Relaxed point defects in Sr3N2H4 (R-3m)

Each is one defect in a periodic cell, named by the atoms that it adds and removes. Nearby atoms may have rearranged, and its site needn't be the most stable one. Unless it was free, the lattice is the bulk crystal's, which may come from another functional.

Sr in place of one H atom (H27N14Sr22, charge +1), relaxed in r2SCAN+rVV10:
63
Lattice="-8.1277 -7.0388 0 2.0319 -10.5582 0 -2.0319 -5.8657 9.1247" pbc="T T T"
Sr -4.099 -14.025 0.032
Sr -2.059 -10.618 0.035
Sr -6.032 -10.55 0.031
N -6.127 -15.271 1.44
N 0.039 -11.752 1.44
N -6.093 -8.169 1.439
N -2.018 -8.196 1.423
N -4.048 -4.712 1.419
N -0.018 -4.695 1.415
N -4.063 -11.729 1.719
H -0.066 -4.633 2.447
H -6.115 -15.301 2.474
H 0.06 -11.715 2.474
H -6.136 -8.163 2.472
H -1.954 -8.188 2.456
H -4.084 -4.774 2.451
Sr -6.249 -12.971 2.641
Sr -1.886 -13.003 2.645
Sr -4.051 -9.216 2.641
Sr -4.086 -16.403 2.868
Sr -8.101 -9.376 2.866
Sr -0.003 -9.408 2.866
Sr -2.029 -5.865 2.852
H -6.09 -17.599 3.751
H -4.058 -14.095 3.823
H -2.004 -10.565 3.826
H -6.1 -10.54 3.827
H -0.031 -7.069 3.754
H -4.071 -6.989 3.754
H -1.976 -3.54 3.757
Sr -4.059 -11.734 4.155
H -2.145 -12.851 5.277
H -5.996 -12.838 5.266
H -4.056 -9.507 5.27
H -6.136 -19.916 5.381
H -4.079 -16.468 5.377
H -8.094 -16.408 5.377
H -2.039 -5.868 5.371
Sr -8.11 -14.051 6.25
Sr -0.033 -14.081 6.249
Sr -4.053 -7.067 6.25
Sr -6.1 -17.599 6.27
Sr -4.083 -14.199 6.39
Sr -6.19 -10.488 6.388
Sr -1.92 -10.514 6.389
H -2.019 -15.306 6.601
H -8.182 -11.716 6.599
H -1.994 -8.174 6.599
H -8.07 -18.812 6.658
H -4.065 -18.705 6.655
H -6.154 -15.287 6.653
H -4.06 -11.736 6.656
N -2.044 -15.262 7.636
N -8.135 -11.72 7.634
N -2.024 -8.216 7.633
N -8.138 -18.776 7.689
N -4.06 -18.775 7.687
N -6.103 -15.24 7.686
N -4.07 -11.729 7.691
Sr -2.08 -12.958 9.094
Sr -6.119 -12.837 9.091
Sr -3.993 -9.401 9.093
Sr -2.033 -5.867 9.105

Sr in place of one H atom (H27N14Sr22, charge +2, atomic moments summing to 0.6 μB), loosely relaxed in r2SCAN+rVV10:
63
Lattice="-8.1277 -7.0388 0 2.0319 -10.5582 0 -2.0319 -5.8657 9.1247" pbc="T T T"
N -6.122 -15.273 1.445
N 0.006 -11.757 1.44
N -6.072 -8.192 1.445
N -2.021 -8.19 1.421
N -4.06 -4.683 1.418
N 0.01 -4.7 1.422
N -4.078 -11.725 1.709
H -1.912 -8.16 2.45
H -4.094 -4.773 2.449
H -6.105 -15.349 2.477
H 0.058 -11.714 2.473
H -6.137 -8.182 2.478
H -0.044 -4.625 2.454
Sr -6.283 -13.026 2.677
Sr -1.882 -13.006 2.655
Sr -4.019 -9.166 2.671
Sr -2.028 -5.847 2.841
Sr -4.078 -16.414 2.872
Sr -8.101 -9.376 2.855
Sr -0.008 -9.419 2.871
H -6.089 -17.601 3.745
H -6.052 -10.566 3.734
H -2.021 -3.513 3.738
H -4.059 -14.07 3.797
H -2.026 -10.588 3.805
H -0.047 -7.075 3.757
H -4.051 -6.979 3.757
Sr -4.057 -11.735 4.242
H -2.159 -12.852 5.279
H -5.997 -12.824 5.27
H -4.059 -9.51 5.275
H -6.141 -19.935 5.365
H -4.062 -16.478 5.385
H -8.096 -16.398 5.386
H -2.032 -5.857 5.362
Sr -0.063 -14.082 6.238
Sr -8.104 -14.028 6.246
Sr -4.029 -7.084 6.246
Sr -6.102 -17.605 6.267
Sr -4.095 -14.21 6.392
Sr -6.2 -10.466 6.394
Sr -1.906 -10.52 6.399
H -2.035 -15.325 6.605
H -8.199 -11.696 6.607
H -1.961 -8.182 6.612
H -8.051 -18.821 6.664
H -4.067 -18.664 6.68
H -6.176 -15.304 6.664
H -4.063 -11.735 6.662
N -2.058 -15.273 7.639
N -8.145 -11.698 7.641
N -1.999 -8.221 7.646
N -8.14 -18.778 7.694
N -4.056 -18.78 7.709
N -6.101 -15.233 7.694
N -4.072 -11.726 7.696
Sr -6.165 -19.979 9.116
Sr -8.119 -16.37 9.114
Sr -4.017 -16.435 9.117
Sr -2.079 -12.95 9.088
Sr -6.115 -12.842 9.084
Sr -4.01 -9.4 9.09
Sr -2.033 -5.866 9.108

N in place of one Sr atom (H28N15Sr20, charge -1), loosely relaxed in r2SCAN+rVV10:
63
Lattice="-8.1277 -7.0388 0 2.0319 -10.5582 0 -2.0319 -5.8657 9.1247" pbc="T T T"
Sr -2.149 -10.626 0.042
Sr -0.003 -6.91 0.015
N -4.086 -11.704 1.412
N -1.991 -8.186 1.371
N -4.107 -4.74 1.412
N -0.04 -4.667 1.401
N -0.214 -11.903 1.539
N -5.937 -8.295 1.497
N -6.115 -14.97 1.57
H -4.083 -11.745 2.445
H -1.92 -8.241 2.402
H -4.13 -4.82 2.443
H -0.139 -4.556 2.423
H -6.038 -8.341 2.529
H -5.998 -15.03 2.597
H -0.271 -11.708 2.555
Sr 0.119 -9.379 2.645
Sr -4.153 -16.501 2.654
Sr -8.202 -9.248 2.693
Sr -4.002 -9.362 2.836
Sr -2.065 -5.887 2.84
Sr -2.099 -13.039 2.851
Sr -6.196 -12.782 2.902
H -6.106 -17.553 3.671
H -4.169 -14.079 3.731
H -2.003 -10.628 3.672
H -6.119 -10.447 3.727
H -4.052 -6.989 3.776
H -0.107 -6.999 3.847
H -1.97 -3.603 3.775
H -6.171 -19.812 5.261
H -4.086 -16.455 5.275
H -8.114 -16.415 5.264
H -2.046 -13.069 5.347
H -4.014 -9.327 5.3
H -6.173 -12.849 5.394
H -2.126 -5.829 5.425
Sr -4.179 -14.09 6.135
Sr -6.132 -17.526 6.192
Sr -2.003 -10.69 6.158
Sr -6.051 -10.408 6.19
Sr 0.07 -14.137 6.263
Sr -4.04 -6.979 6.29
Sr -8.351 -14.031 6.457
H -7.864 -11.736 6.483
H -2.156 -8.444 6.454
H -8.046 -18.837 6.623
H -4.096 -18.624 6.604
H -6.267 -15.166 6.615
H -4.12 -11.742 6.594
H -2.424 -15.146 7.365
N -7.929 -11.476 7.482
N -2.101 -8.521 7.486
N -8.173 -18.866 7.646
N -4.022 -18.653 7.634
N -6.152 -15.263 7.638
N -4.038 -11.8 7.623
N -1.988 -5.877 8.338
N -0.768 -15.953 8.958
Sr -6.152 -19.964 9.102
Sr -8.176 -16.399 9.111
Sr -6.107 -12.879 9.066
Sr -4.071 -9.351 9.078

N in place of one Sr atom (H28N15Sr20, charge -3), loosely relaxed in r2SCAN+rVV10:
63
Lattice="-8.1277 -7.0388 0 2.0319 -10.5582 0 -2.0319 -5.8657 9.1247" pbc="T T T"
N -4.026 -11.69 1.42
N 0.051 -11.706 1.429
N -6.11 -8.161 1.439
N -6.074 -15.29 1.489
N -1.96 -8.206 1.503
N -4.026 -4.746 1.507
N -0.027 -4.636 1.528
H -5.97 -8.336 2.448
H -6.018 -15.132 2.512
H -4.039 -11.744 2.451
H -0.073 -11.698 2.455
H -1.939 -8.174 2.535
H -4.047 -4.742 2.543
H -0.046 -4.607 2.564
Sr -2.052 -12.952 2.761
Sr -6.115 -12.769 2.786
Sr -8.125 -9.348 2.841
Sr -4.059 -16.457 2.869
Sr -3.875 -9.423 2.855
Sr 0.061 -9.349 2.876
Sr -1.981 -5.854 2.949
H -4.15 -14.03 3.64
H -7.927 -14.016 3.698
H -0.113 -13.965 3.7
H -1.857 -10.716 3.66
H -5.952 -10.355 3.669
H -4.035 -7.153 3.693
H -6.108 -17.624 3.945
H -8.137 -10.719 4.935
H -1.254 -8.563 4.884
H -3.51 -16.171 5.254
H -2.135 -12.872 5.28
H -6.017 -12.769 5.255
H -3.921 -9.599 5.339
H -2.083 -5.8 5.41
Sr -4.144 -14.033 6.201
Sr -0.119 -13.993 6.216
Sr -8.022 -13.94 6.181
Sr -1.76 -10.604 6.207
Sr -6.05 -10.48 6.221
Sr -3.977 -7.238 6.166
H -7.01 -18.595 6.267
H -2.227 -15.451 6.733
H -3.908 -11.579 6.706
H -8.16 -11.538 6.675
H -1.838 -8.251 6.698
H -4.584 -18.404 7.116
N -7.445 -18.152 7.126
H -6.133 -15.858 7.106
N -3.835 -18.853 7.682
N -2.018 -15.205 7.714
N -6.069 -14.987 7.674
N -4.142 -11.754 7.697
N -8.122 -11.671 7.698
N -1.987 -8.221 7.72
N -8.415 -18.997 7.812
Sr -6.186 -19.821 8.994
Sr -8.025 -16.429 8.99
Sr -4.037 -16.442 9.019
Sr -10.132 -12.881 9.086
Sr -6.077 -12.889 9.106
Sr -2.045 -12.917 9.112
Sr -4.034 -9.394 9.093

N in place of one H atom (H27N15Sr21, charge +2), loosely relaxed in r2SCAN+rVV10:
63
Lattice="-8.1277 -7.0388 0 2.0319 -10.5582 0 -2.0319 -5.8657 9.1247" pbc="T T T"
Sr -4.058 -14.108 0.017
Sr -4.027 -7.057 0.034
Sr -0.003 -7.034 0.015
Sr -6.089 -10.593 0.084
Sr -2.036 -10.591 0.05
Sr -2.086 -3.583 0.066
N -6.089 -15.264 1.314
N -3.998 -11.782 1.514
N 0.09 -11.739 1.48
N -6.158 -8.218 1.513
N -2.054 -8.236 1.501
N -0.019 -4.788 1.517
N -4.075 -4.725 1.475
H -6.082 -15.373 2.337
H -2.053 -15.223 2.508
H -0.021 -11.832 2.508
H -4.258 -11.69 2.512
H -6.074 -8.291 2.545
H -1.934 -8.206 2.53
H 0.015 -4.805 2.552
Sr -4.058 -16.458 2.681
Sr 0.038 -9.427 2.656
Sr -8.128 -9.518 2.794
Sr -6.106 -13.053 2.899
Sr -2.088 -12.899 2.949
Sr -4.003 -9.392 2.912
Sr -2.073 -5.887 2.928
H -6.056 -10.647 3.708
H -2.057 -3.526 3.774
H -3.987 -14.267 3.896
H -0.101 -7.236 3.903
H -4.275 -6.975 3.939
H -1.764 -10.468 3.953
N -6.063 -16.116 4.457
H -6.877 -15.483 4.542
H -5.323 -15.392 4.458
H -6.096 -19.796 5.266
H -6.086 -12.921 5.382
H -2.1 -12.903 5.436
H -4.067 -9.432 5.392
H -1.999 -5.866 5.437
Sr -6.13 -10.568 6.234
Sr -0.038 -14.076 6.261
Sr -4.085 -14.054 6.38
Sr -8.074 -14.008 6.386
Sr -2.129 -10.627 6.397
Sr -3.945 -7.123 6.374
Sr -6.079 -17.672 6.515
H -2.043 -15.299 6.572
H -8.169 -11.699 6.615
H -0.045 -11.74 6.581
H -6.019 -8.257 6.608
H -1.912 -8.283 6.585
H -6.095 -15.32 6.712
H -4.158 -11.736 6.661
N -8.157 -18.716 7.618
N -4.027 -18.729 7.641
N -2.114 -15.332 7.609
N -8.118 -11.708 7.65
N -1.927 -8.267 7.625
N -6.096 -15.289 7.744
N -4.102 -11.753 7.693
Sr -2.018 -5.908 9.082

N in place of one H atom (H27N15Sr21, charge -2), relaxed in r2SCAN+rVV10:
63
Lattice="-8.1277 -7.0388 0 2.0319 -10.5582 0 -2.0319 -5.8657 9.1247" pbc="T T T"
Sr -4.075 -7.031 0.013
Sr 0.002 -7.049 0.011
Sr -2.02 -3.507 0.013
Sr -6.094 -17.592 0.093
N -6.081 -15.119 1.347
N -0.116 -11.783 1.35
N -5.979 -8.272 1.35
N -2.118 -8.159 1.414
N 0.006 -4.796 1.418
N -3.964 -4.631 1.421
N -4.058 -11.731 1.458
H -6.094 -15.402 2.339
H 0.116 -11.657 2.346
H -6.226 -8.142 2.342
H -1.925 -8.271 2.422
H -4.175 -4.747 2.425
H 0.013 -4.566 2.425
H -4.068 -11.723 2.493
Sr -6.114 -12.948 2.834
Sr -1.988 -12.899 2.835
Sr -4.088 -9.339 2.832
Sr -2.029 -5.859 2.838
Sr -4.132 -16.463 3.011
Sr 0.068 -9.427 3.009
Sr -8.127 -9.301 3.011
N -6.095 -17.592 3.728
H -4.052 -14.071 3.768
H -6.085 -10.568 3.761
H -2.037 -10.554 3.767
H -4.046 -7.02 3.782
H -0.011 -7.036 3.784
H -2.017 -3.524 3.785
H -2.035 -5.858 5.348
H -6.095 -12.871 5.356
H -2.068 -12.915 5.357
H -4.044 -9.399 5.355
H -6.109 -20.079 5.505
H -3.935 -16.372 5.508
H -0.123 -9.293 5.506
Sr -6.092 -17.595 6.133
Sr -4.095 -14.071 6.279
Sr -0.054 -14.094 6.306
Sr -8.12 -14.014 6.302
Sr -2.028 -10.592 6.279
Sr -6.069 -10.534 6.277
Sr -4.013 -7.075 6.303
H -8.076 -18.769 6.627
H -4.08 -18.723 6.63
H -6.13 -15.285 6.623
H -2.11 -15.308 6.645
H -4.063 -11.737 6.601
H -8.131 -11.625 6.647
H -1.931 -8.262 6.655
N -4.066 -11.727 7.635
N -8.191 -18.8 7.655
N -4.004 -18.804 7.658
N -6.1 -15.175 7.651
N -2.015 -15.249 7.673
N -8.137 -11.743 7.674
N -2.045 -8.193 7.68
Sr -6.099 -19.938 9.115
Sr -8.124 -16.415 9.115
Sr -4.06 -16.429 9.116

N in place of one H atom (H27N15Sr21, charge -4), loosely relaxed in r2SCAN+rVV10:
63
Lattice="-8.1277 -7.0388 0 2.0319 -10.5582 0 -2.0319 -5.8657 9.1247" pbc="T T T"
Sr -2.084 -10.557 0.001
Sr -4.076 -7.07 0.003
Sr 0.04 -7.039 0.003
Sr -2.054 -3.496 0.003
N -6.034 -15.352 1.371
N -4.062 -11.734 1.37
N 0.071 -11.618 1.357
N -6.216 -8.213 1.372
N -1.898 -8.183 1.444
N -4.094 -4.825 1.444
N -0.084 -4.6 1.449
H -0.463 -11.637 2.242
H -5.813 -14.941 2.292
H -5.966 -8.642 2.276
H -1.923 -15.033 2.405
H -7.992 -11.802 2.446
H -2.221 -8.268 2.423
Sr -4.034 -16.596 2.805
Sr -8.299 -9.301 2.8
Sr 0.143 -9.29 2.805
Sr -2.017 -5.874 2.773
Sr -2.445 -12.791 3.111
Sr -5.811 -12.625 3.084
Sr -3.965 -9.787 3.092
H -6.277 -10.255 3.647
H -4.26 -14.385 3.664
H -0.1 -14.061 3.708
H -8.048 -14.016 3.722
H -1.677 -10.572 3.654
H -4.021 -7.141 3.716
H -6.087 -17.592 3.837
N -4.07 -11.731 4.709
H -2.032 -5.87 5.249
H -6.069 -19.947 5.343
H -8.162 -16.453 5.349
H -4.074 -16.395 5.348
H -1.872 -13.216 5.538
H -6.455 -12.877 5.533
H -3.883 -9.092 5.531
Sr -4.184 -13.88 6.067
Sr -2.156 -10.758 6.067
Sr -5.872 -10.566 6.051
Sr -6.102 -17.602 6.312
Sr -8.3 -14.194 6.28
Sr 0.186 -14.178 6.272
Sr -4.075 -6.83 6.276
H -6.119 -15.188 6.567
H -0.068 -11.796 6.58
H -6.021 -8.233 6.568
H -2.074 -14.698 6.849
H -4.068 -11.735 6.792
H -2.45 -8.506 6.821
H -7.617 -11.977 6.868
N -8.078 -18.835 7.607
N -4.037 -18.693 7.596
N -6.171 -15.26 7.597
N -1.928 -15.242 7.708
N -8.176 -11.816 7.72
N -2.082 -8.138 7.713
N -4.065 -11.732 7.826
Sr -6.064 -19.904 9.122
Sr -8.114 -16.467 9.119
Sr -10.157 -12.903 9.121

N in place of one H atom (H27N15Sr21, charge -1, atomic moments summing to 0.7 μB), loosely relaxed in r2SCAN+rVV10:
63
Lattice="-8.1277 -7.0388 0 2.0319 -10.5582 0 -2.0319 -5.8657 9.1247" pbc="T T T"
Sr -6.094 -17.595 0.024
Sr 0.001 -7.05 0.001
Sr -2.019 -3.508 0.006
N -6.08 -15.19 1.397
N -0.033 -11.742 1.412
N -6.04 -8.239 1.398
N -2.091 -8.179 1.433
N 0.014 -4.768 1.432
N -3.99 -4.642 1.434
N -4.056 -11.731 1.455
H -6.101 -15.366 2.413
H 0.082 -11.682 2.435
H -6.191 -8.15 2.415
H -4.067 -11.724 2.49
H -2.022 -8.228 2.463
H -4.094 -4.688 2.461
H 0.029 -4.663 2.46
Sr -6.086 -12.949 2.844
Sr -1.998 -12.878 2.842
Sr -4.1 -9.364 2.84
Sr -2.024 -5.854 2.843
Sr -4.061 -16.413 2.929
Sr -8.121 -9.384 2.936
Sr -0.009 -9.385 2.941
N -6.096 -17.593 3.764
H -4.027 -14.068 3.759
H -6.09 -10.587 3.753
H -2.05 -10.54 3.761
H -4.035 -7.026 3.762
H -0.009 -7.023 3.768
H -2.026 -3.532 3.772
H -4.065 -9.389 5.349
H -3.988 -16.398 5.445
H -6.089 -12.894 5.351
H -2.049 -12.902 5.356
H -2.037 -5.86 5.356
H -6.103 -20.041 5.456
H -8.22 -16.352 5.461
Sr -6.106 -17.6 6.164
Sr -4.082 -14.073 6.282
Sr -0.044 -14.077 6.281
Sr -8.106 -14.029 6.284
Sr -2.036 -10.577 6.279
Sr -6.077 -10.549 6.278
Sr -4.039 -7.074 6.278
H -8.105 -18.774 6.627
H -4.078 -18.737 6.634
H -6.118 -15.279 6.632
H -2.082 -15.297 6.627
H -4.063 -11.737 6.621
H -8.136 -11.648 6.632
H -1.953 -8.242 6.637
N -8.162 -18.779 7.661
N -4.037 -18.791 7.666
N -2.02 -15.251 7.658
N -6.09 -15.21 7.664
N -8.137 -11.741 7.662
N -4.064 -11.725 7.655
N -2.05 -8.192 7.665
Sr -6.092 -19.939 9.112
Sr -8.127 -16.421 9.112
Sr -4.062 -16.422 9.114
Sr -6.104 -12.896 9.123

N in place of one H atom (H27N15Sr21, charge -3, atomic moments summing to 0.7 μB), relaxed in r2SCAN+rVV10:
63
Lattice="-8.1277 -7.0388 0 2.0319 -10.5582 0 -2.0319 -5.8657 9.1247" pbc="T T T"
Sr -4.033 -14.094 0.01
Sr -6.131 -10.578 0.013
Sr 2.032 -10.555 0
Sr -2.035 -10.525 0.007
N -6.035 -15.341 1.366
N 0.058 -11.629 1.353
N -6.208 -8.217 1.364
N -1.904 -8.184 1.435
N -4.092 -4.82 1.436
N -0.084 -4.607 1.434
N -4.048 -11.738 1.519
H -0.472 -11.574 2.241
H -5.757 -14.96 2.287
H -6.014 -8.68 2.267
H -8.036 -11.748 2.449
H -2.145 -8.257 2.439
H -4.004 -4.567 2.435
Sr -4.035 -16.625 2.809
Sr -8.316 -9.286 2.808
Sr 0.167 -9.276 2.807
Sr -2.014 -5.873 2.781
Sr -2.368 -12.85 3.101
Sr -5.885 -12.652 3.071
Sr -3.962 -9.702 3.085
H -6.285 -10.239 3.647
H -4.257 -14.394 3.662
H -8.066 -14.016 3.739
H -1.667 -10.574 3.656
H -4.005 -7.124 3.729
H -2.122 -3.521 3.723
H -6.089 -17.592 3.838
N -4.076 -11.732 4.587
H -2.028 -5.869 5.26
H -6.082 -19.931 5.353
H -8.146 -16.453 5.362
H -4.084 -16.411 5.356
H -1.889 -13.205 5.543
H -6.429 -12.873 5.536
H -3.893 -9.115 5.537
Sr -5.917 -10.518 6.043
Sr -4.194 -13.943 6.058
Sr -2.104 -10.745 6.057
Sr -6.097 -17.604 6.311
Sr -8.306 -14.186 6.264
Sr 0.186 -14.183 6.266
Sr -4.071 -6.829 6.269
H -4.005 -18.748 6.595
H -6.148 -15.223 6.588
H -0.018 -11.799 6.601
H -4.071 -11.737 6.671
H -2.478 -8.511 6.834
H -2.065 -14.656 6.87
H -7.592 -12.003 6.884
N -8.085 -18.818 7.634
N -4.047 -18.703 7.628
N -6.159 -15.26 7.622
N -1.955 -15.25 7.71
N -8.162 -11.787 7.72
N -4.072 -11.729 7.707
N -2.062 -8.152 7.71
Sr -6.106 -12.946 9.113
Sr -1.98 -12.899 9.113
Sr -4.095 -9.353 9.104

H in place of one Sr atom (H29N14Sr20, charge -1), loosely relaxed in r2SCAN+rVV10:
63
Lattice="-8.1277 -7.0388 0 2.0319 -10.5582 0 -2.0319 -5.8657 9.1247" pbc="T T T"
N -6.066 -15.212 1.348
N -4.049 -11.727 1.307
N 0.015 -11.73 1.434
N -6.072 -8.173 1.426
N -1.959 -8.199 1.439
N 0.014 -4.64 1.383
N -4.051 -4.723 1.456
H -4.062 -11.767 2.34
H -5.997 -15.175 2.378
H 0.037 -4.66 2.418
H -0.042 -11.649 2.463
H -6.068 -8.272 2.452
H -2.002 -8.188 2.472
H -4.026 -4.718 2.489
Sr -6.08 -12.839 2.704
Sr -3.978 -9.41 2.724
Sr -2.027 -12.916 2.762
Sr 0.063 -9.327 2.842
Sr -1.995 -5.852 2.806
Sr -4.028 -16.463 2.867
Sr -8.167 -9.338 2.875
H -4.122 -14.051 3.618
H -8.016 -13.963 3.633
H -1.963 -10.62 3.642
H -6.039 -10.451 3.607
H -3.979 -7.155 3.644
H -6.075 -17.553 3.738
H -2.098 -3.523 3.685
H -3.515 -16.189 5.222
H -6.009 -12.737 5.202
H -3.953 -9.485 5.199
H -0.404 -9.056 5.228
H -2.077 -12.887 5.278
H -8.192 -9.727 5.307
H -2.006 -5.872 5.304
Sr -7.951 -13.923 6.133
Sr -6.013 -10.423 6.144
Sr -4.159 -14.099 6.16
Sr -0.126 -14.119 6.176
Sr -1.983 -10.58 6.169
Sr -3.991 -7.212 6.162
H -4.053 -11.755 6.587
H -2.254 -15.463 6.712
H -8.111 -11.414 6.685
H -1.701 -8.237 6.698
H -4.571 -18.444 7.023
H -6.143 -15.862 7.022
H -7.4 -18.473 7.112
N -8.209 -18.839 7.631
N -4.019 -11.713 7.619
N -3.86 -18.857 7.663
N -2.014 -15.188 7.678
N -6.106 -15.036 7.657
N -8.101 -11.748 7.662
N -2.053 -8.23 7.669
H -7.969 -18.696 8.614
Sr -4.033 -16.474 9.016
Sr -5.899 -20.07 9.095
Sr 0.007 -16.387 9.078
Sr -8.118 -16.177 9.08
Sr -2.131 -12.98 9.08
Sr -6.064 -12.906 9.056
Sr -4.008 -9.352 9.063

H in place of one Sr atom (H29N14Sr20, charge -3), loosely relaxed in r2SCAN+rVV10:
63
Lattice="-8.1277 -7.0388 0 2.0319 -10.5582 0 -2.0319 -5.8657 9.1247" pbc="T T T"
Sr -4.112 -14.131 0.006
Sr -6.082 -10.613 0.021
Sr -1.983 -10.609 0.007
Sr -8.111 -7.107 0.003
Sr -4.09 -7.118 0.008
Sr -0.011 -7.093 0.012
Sr -2.021 -3.567 0.01
N -6.087 -15.313 1.44
N 0.003 -4.708 1.449
N 0.032 -11.853 1.457
N -4.035 -11.757 1.462
N -6.096 -8.294 1.498
N -1.996 -8.258 1.54
N -4.097 -4.811 1.493
H -2.155 -15.287 2.52
H -6.04 -15.218 2.467
H -4.051 -11.931 2.48
H 0.038 -11.631 2.467
H -6.059 -8.279 2.532
H -0.121 -4.929 2.451
H -1.978 -8.294 2.574
Sr -1.977 -12.978 2.809
Sr -3.996 -9.512 2.843
Sr -6.124 -12.949 2.91
Sr -8.146 -9.517 2.888
Sr -4.154 -16.457 2.983
Sr 0.115 -9.273 3.024
Sr -2.197 -5.969 2.978
H -4.05 -13.97 3.604
H -6.129 -17.792 3.747
H -1.849 -10.715 3.72
H -6.049 -10.549 3.739
H -0.036 -6.81 3.681
H -4.155 -7.281 3.766
H -2.099 -3.604 3.751
H -6.099 -15.197 4.5
H -2.847 -15.839 4.983
H -1.104 -8.728 5.053
H -2.178 -12.933 5.319
H -6.012 -12.727 5.346
H -8.211 -9.842 5.349
H -4.006 -9.579 5.32
H -1.981 -5.91 5.457
Sr -4.231 -14.194 6.135
Sr -0.202 -14.084 6.231
Sr -7.916 -14.041 6.164
Sr -1.985 -10.666 6.272
Sr -6.101 -10.46 6.281
Sr -3.966 -7.233 6.259
H -2.203 -15.427 6.727
H -4.123 -11.82 6.66
H -8.22 -11.592 6.735
H -1.779 -8.299 6.764
H -7.534 -18.612 7.052
H -4.629 -18.464 7.105
H -6.117 -15.936 7.085
N -8.282 -18.915 7.711
N -3.876 -18.843 7.719
N -2.048 -15.301 7.742
N -8.057 -11.803 7.734
N -4.053 -11.765 7.691
N -6.097 -15.149 7.767
N -2.043 -8.309 7.765

H in place of one N atom (H29N13Sr21, charge +2), loosely relaxed in r2SCAN+rVV10:
63
Lattice="-8.1277 -7.0388 0 2.0319 -10.5582 0 -2.0319 -5.8657 9.1247" pbc="T T T"
Sr -4.064 -7.094 0.015
Sr 0.04 -7.003 0.016
Sr -2.088 -3.499 0.02
Sr -0.002 -0.004 0.007
H -4.06 -11.722 0.51
H -4.12 -11.739 1.281
N -6.041 -15.199 1.475
N -0.07 -11.708 1.472
N -6.083 -8.29 1.472
N -2.087 -8.265 1.508
N 0.071 -4.716 1.507
N -4.09 -4.627 1.511
H -6.209 -15.348 2.485
H 0.139 -11.775 2.483
H -1.963 -8.189 2.532
H -6.124 -8.059 2.48
H -4.083 -4.75 2.537
H -0.078 -4.635 2.528
Sr -2.041 -5.868 2.849
Sr -4.107 -16.317 2.921
Sr -0.067 -9.468 2.912
Sr -8.021 -9.397 2.913
Sr -6.263 -13.006 2.996
Sr -1.868 -12.978 2.983
Sr -4.08 -9.212 2.985
H -6.094 -17.595 3.745
H -4.059 -13.842 3.685
H -5.908 -10.677 3.692
H -2.224 -10.66 3.69
H -0.059 -7.137 3.775
H -4.128 -6.953 3.777
H -1.927 -3.527 3.765
H -6.014 -19.932 5.392
H -4.138 -16.34 5.404
H -6.176 -12.943 5.433
H -1.959 -12.943 5.42
H -0.053 -9.477 5.385
H -4.065 -9.303 5.424
H -2.046 -5.878 5.35
Sr -6.127 -17.597 6.334
Sr -8.174 -14.151 6.272
Sr 0.077 -14.103 6.262
Sr -4.077 -14.019 6.274
Sr -6.063 -10.553 6.282
Sr -2.066 -10.595 6.276
Sr -4.107 -6.975 6.273
H -1.996 -15.138 6.638
H -8.032 -11.845 6.649
H -4.076 -11.715 6.636
H -2.165 -8.236 6.639
H -8.121 -18.766 6.753
H -4.131 -18.744 6.762
H -6.044 -15.301 6.77
N -2.025 -15.243 7.665
N -8.141 -11.746 7.672
N -4.069 -11.733 7.672
N -2.055 -8.203 7.665
N -8.11 -18.765 7.788
N -4.088 -18.756 7.795
N -6.137 -15.279 7.8
Sr -6.098 -20.196 9.067
Sr -8.361 -16.306 9.064
Sr -3.856 -16.282 9.065
